Relaxed point defects in HgCaF4 (P4/mmm)

Each is one defect in a periodic cell, named by the atoms that it adds and removes. Nearby atoms may have rearranged, and its site needn't be the most stable one. Unless it was free, the lattice is the bulk crystal's, which may come from another functional.

One interstitial H atom (Ca8F32HHg8, charge +1), loosely relaxed in r2SCAN+rVV10:
49
Lattice="0 7.7339 -5.4889 7.7339 0 -5.4889 -7.7339 0 -5.4889" pbc="T T T"
F -1.85 7.71 -15.075
F 1.853 7.72 -15.085
F 0.006 6.009 -12.454
F -1.807 3.865 -12.398
F 1.886 3.916 -12.402
F 0.138 1.933 -11.889
Hg -3.832 3.862 -10.965
Hg 3.852 3.875 -10.976
Hg 0.011 4.247 -11.003
Hg -3.881 7.725 -10.977
H 0.061 1.936 -10.724
F 0.017 1.931 -9.618
F 3.837 1.924 -9.553
F -5.754 3.827 -9.572
F 5.771 3.83 -9.578
F -1.851 3.887 -9.588
F 1.857 3.876 -9.6
F -3.852 5.803 -9.569
F 3.879 5.797 -9.57
F -3.822 1.928 -9.544
F 0.017 5.976 -9.515
Ca -5.75 1.933 -8.195
Ca -1.955 1.937 -8.221
Ca 1.975 1.936 -8.217
Ca 5.758 1.933 -8.224
Ca -5.761 5.815 -8.24
Ca -1.946 5.8 -8.233
Ca 1.974 5.784 -8.237
Ca 5.787 5.799 -8.235
F 0.007 5.601 -6.965
F -1.969 0.03 -6.903
F 1.978 0.039 -6.898
F -3.892 1.939 -6.863
F 0.001 1.933 -6.931
F 3.916 1.938 -6.866
F -1.965 3.843 -6.902
F 1.976 3.834 -6.898
F -3.849 5.832 -6.886
F 3.888 5.772 -6.885
F 1.892 7.689 -6.909
Hg 3.901 0.004 -5.477
Hg 0.011 0.112 -5.458
Hg 0.01 3.756 -5.458
Hg 0.01 7.351 -5.51
F -1.954 0.031 -4.09
F 1.974 0.035 -4.082
F 0.015 5.618 -4.026
F 0.008 1.933 -3.855
F -1.812 0.006 -1.418

One interstitial H atom (Ca8F32HHg8, charge -1), loosely relaxed in r2SCAN+rVV10:
49
Lattice="0 7.7339 -5.4889 7.7339 0 -5.4889 -7.7339 0 -5.4889" pbc="T T T"
F 0.019 5.593 -12.594
Hg 0.027 3.902 -11.026
F 0.031 1.964 -9.668
F 3.866 1.968 -9.603
F -5.727 3.873 -9.591
F -1.948 3.874 -9.621
F 2.003 3.873 -9.591
F -3.865 5.775 -9.602
F 3.886 5.846 -9.604
F 0.055 5.618 -9.444
Ca 1.965 1.947 -8.286
Ca -1.912 1.975 -8.311
Ca -5.77 5.801 -8.284
Ca -1.907 5.804 -8.266
Ca 5.821 5.772 -8.314
Ca -5.745 1.982 -8.218
Ca 1.986 5.767 -8.221
F -2.329 0.004 -7.263
F 0.022 2.145 -7.101
F 2.183 0.007 -7.038
F 5.804 3.843 -6.951
F -1.927 3.903 -6.953
F -7.682 1.934 -6.896
F -3.849 2.015 -6.927
F 3.917 1.959 -6.937
F -5.74 3.892 -6.923
F 1.99 3.859 -6.926
F 3.882 5.732 -6.928
F -3.813 5.791 -6.935
F 0.051 5.814 -6.898
H -1.013 0.008 -6.289
Hg 3.95 0.007 -5.553
Hg -3.83 0.005 -5.51
Hg 0.029 3.845 -5.537
Hg -3.839 3.89 -5.521
Hg 3.894 3.856 -5.521
Hg 0.257 0.006 -5.354
F 5.868 0.006 -4.208
F 0.032 5.782 -4.181
F -5.798 0.004 -4.132
F 3.887 1.896 -4.113
F -1.949 3.871 -4.132
F -2.128 0.006 -3.973
F 1.994 0.006 -4.035
F 0.057 2.136 -3.951
Ca -1.908 1.943 -2.777
F 2.02 0.008 -1.452
F -1.851 0.01 -1.447
Hg 0.061 0.007 -0.054

One interstitial H atom (Ca8F32HHg8, atomic moments summing to 0.8 μB), loosely relaxed in r2SCAN+rVV10:
49
Lattice="0 7.7339 -5.4889 7.7339 0 -5.4889 -7.7339 0 -5.4889" pbc="T T T"
F -0.038 5.79 -12.484
F -3.799 5.835 -12.42
Hg 0.033 3.911 -11.039
F -1.916 3.935 -9.654
F -1.905 0.006 -9.603
F 3.861 1.933 -9.586
F -3.818 1.98 -9.618
F 0.016 1.981 -9.64
F -5.747 3.884 -9.603
F 1.987 3.86 -9.602
F -3.874 5.81 -9.589
F 3.915 5.763 -9.618
F 1.864 0.004 -9.549
F 0.081 5.721 -9.511
Ca -1.906 2.046 -8.355
Ca 5.827 5.701 -8.36
Ca 1.935 1.941 -8.258
Ca -5.798 5.804 -8.259
Ca -1.902 5.83 -8.291
Ca -5.732 1.971 -8.226
Ca 2 5.777 -8.226
F -2.003 0.007 -7.083
F 2.091 0.008 -6.959
F -0.038 1.958 -6.991
F 5.817 3.846 -6.987
F -1.916 3.906 -6.985
F -5.765 0.009 -6.878
F -3.798 1.916 -6.929
F 3.905 1.956 -6.934
F -5.767 3.888 -6.942
F 1.966 3.863 -6.942
F -3.829 5.794 -6.935
F 0.037 5.813 -6.907
H -1.225 0.005 -6.47
Hg 0.033 3.835 -5.551
Hg 3.949 0.006 -5.536
Hg -3.841 3.856 -5.546
Hg 3.894 3.891 -5.547
Hg -3.946 0.006 -5.445
Hg 0.308 0.005 -5.335
F -1.988 0.004 -4.18
F -1.914 3.808 -4.165
F 0.016 5.762 -4.153
F 2.156 0.005 -3.956
F 0.083 2.022 -4.021
Ca -1.901 1.918 -2.802
F -1.889 0.009 -1.493
F 0.036 1.939 -1.419
Hg 0.007 0.007 -0.035

One interstitial H atom (Ca8F32HHg8, charge +1), loosely relaxed in HSE06:
49
Lattice="0 7.7339 -5.4889 7.7339 0 -5.4889 -7.7339 0 -5.4889" pbc="T T T"
F -1.85 7.714 -15.083
F 1.86 7.719 -15.084
F -1.814 3.87 -12.401
F 1.888 3.91 -12.393
F 0.011 5.997 -12.449
F 0.1 1.931 -11.9
Hg -3.84 3.863 -10.966
Hg 3.865 3.873 -10.975
Hg 0.011 4.248 -11.003
Hg -3.869 7.729 -10.975
H 0.053 1.942 -10.729
F 0.018 1.934 -9.629
F -5.761 3.832 -9.573
F 5.776 3.835 -9.58
F -1.854 3.887 -9.595
F 1.865 3.881 -9.595
F -3.858 5.806 -9.569
F 3.876 5.797 -9.569
F -3.82 1.931 -9.546
F 3.835 1.931 -9.548
F 0.014 5.964 -9.518
Ca -5.746 1.933 -8.203
Ca -1.964 1.933 -8.214
Ca 1.986 1.933 -8.206
Ca 5.755 1.933 -8.226
Ca -5.756 5.815 -8.232
Ca -1.949 5.794 -8.236
Ca 1.977 5.785 -8.233
Ca 5.785 5.807 -8.235
F 0.011 5.606 -6.959
F -1.966 0.032 -6.898
F 1.984 0.037 -6.894
F -3.896 1.937 -6.865
F 0.007 1.933 -6.93
F 3.921 1.935 -6.864
F -1.962 3.836 -6.9
F 1.98 3.83 -6.897
F -3.842 5.825 -6.883
F 3.892 5.773 -6.884
F -1.817 7.728 -6.911
F 1.891 7.689 -6.903
Hg 3.894 0.004 -5.476
Hg 0.013 0.105 -5.461
Hg 0.013 3.761 -5.462
Hg 0.011 7.35 -5.513
F -1.954 0.032 -4.09
F 1.97 0.035 -4.083
F 0.014 5.63 -4.029
F 0.009 1.936 -3.864

One interstitial H atom (Ca8F32HHg8, charge -1), loosely relaxed in HSE06:
49
Lattice="0 7.7339 -5.4889 7.7339 0 -5.4889 -7.7339 0 -5.4889" pbc="T T T"
F 0.026 5.585 -12.586
Hg 0.03 3.894 -11.023
F 0.045 1.961 -9.663
F 3.88 1.976 -9.6
F -5.722 3.874 -9.594
F -1.948 3.856 -9.614
F 2.011 3.874 -9.594
F 5.787 3.892 -9.614
F -3.853 5.772 -9.602
F 3.881 5.862 -9.605
F 0.05 5.614 -9.459
Ca 1.968 1.944 -8.281
Ca -1.906 1.973 -8.3
Ca -5.766 5.802 -8.282
Ca -1.905 5.804 -8.267
Ca 5.828 5.774 -8.299
Ca -5.745 1.984 -8.22
Ca 1.989 5.763 -8.219
F -2.432 0.007 -7.318
F 0.025 2.162 -7.096
F 2.169 0.005 -7.025
F -7.674 1.933 -6.899
F 3.92 1.953 -6.929
F -3.851 2.054 -6.916
F 5.813 3.835 -6.938
F -5.743 3.889 -6.922
F -1.921 3.913 -6.937
F 1.991 3.856 -6.921
F 3.883 5.692 -6.917
F -3.814 5.792 -6.93
F 0.06 5.816 -6.9
H -1.051 0.006 -6.295
Hg 3.963 0.006 -5.555
Hg -7.656 0.007 -5.546
Hg -3.812 0.007 -5.51
Hg 3.898 3.848 -5.515
Hg -3.835 3.899 -5.515
Hg 0.03 3.852 -5.535
Hg 0.229 0.007 -5.364
F 5.899 0.005 -4.23
F 0.045 5.783 -4.175
F -5.768 0.007 -4.147
F 1.943 0.007 -4.068
F 3.882 1.884 -4.115
F -2.134 0.008 -3.957
F 0.05 2.132 -3.97
Ca -1.905 1.944 -2.778
F 2.028 0.006 -1.453
F -1.846 0.007 -1.44

One interstitial H atom (Ca8F32HHg8, atomic moments summing to 0.7 μB), loosely relaxed in HSE06:
49
Lattice="0 7.7339 -5.4889 7.7339 0 -5.4889 -7.7339 0 -5.4889" pbc="T T T"
F -1.98 7.728 -14.986
F 2.014 7.73 -14.988
F 0.018 5.506 -14.845
Ca -1.952 5.816 -13.703
F -1.839 3.891 -12.387
F 1.879 3.899 -12.386
F 0.016 6.01 -12.387
F 0.028 1.952 -12.017
Hg -3.836 3.872 -10.967
Hg 3.868 3.873 -10.968
Hg 0.017 4.219 -10.987
H 0.024 1.897 -10.853
F 0.019 1.92 -9.739
F -5.731 3.834 -9.566
F 5.761 3.834 -9.566
F -1.834 3.886 -9.576
F 1.866 3.884 -9.576
F -3.832 5.779 -9.561
F 3.865 5.777 -9.562
F 0.016 5.992 -9.559
F -3.826 1.97 -9.543
F 3.858 1.97 -9.543
Ca -5.742 1.94 -8.205
Ca -1.961 1.941 -8.221
Ca 1.994 1.94 -8.222
Ca 5.772 1.939 -8.208
Ca -5.748 5.818 -8.216
Ca -1.952 5.804 -8.24
Ca 1.985 5.802 -8.241
F 0.015 5.484 -7.101
F 0.015 1.966 -6.981
F -1.968 7.723 -6.962
F 2.006 7.717 -6.962
F -1.949 0.054 -6.86
F 1.98 0.055 -6.861
F -3.882 1.963 -6.876
F 3.912 1.962 -6.876
F -1.989 3.838 -6.898
F 2.02 3.836 -6.899
F -3.868 5.791 -6.886
F 3.902 5.781 -6.885
Hg -3.881 0.008 -5.478
Hg 3.914 0.009 -5.476
Hg 0.017 0.141 -5.469
Hg 0.016 3.809 -5.469
Hg 0.017 7.24 -5.499
F -1.949 0.051 -4.102
F 1.98 0.052 -4.101
F 0.016 1.953 -3.901
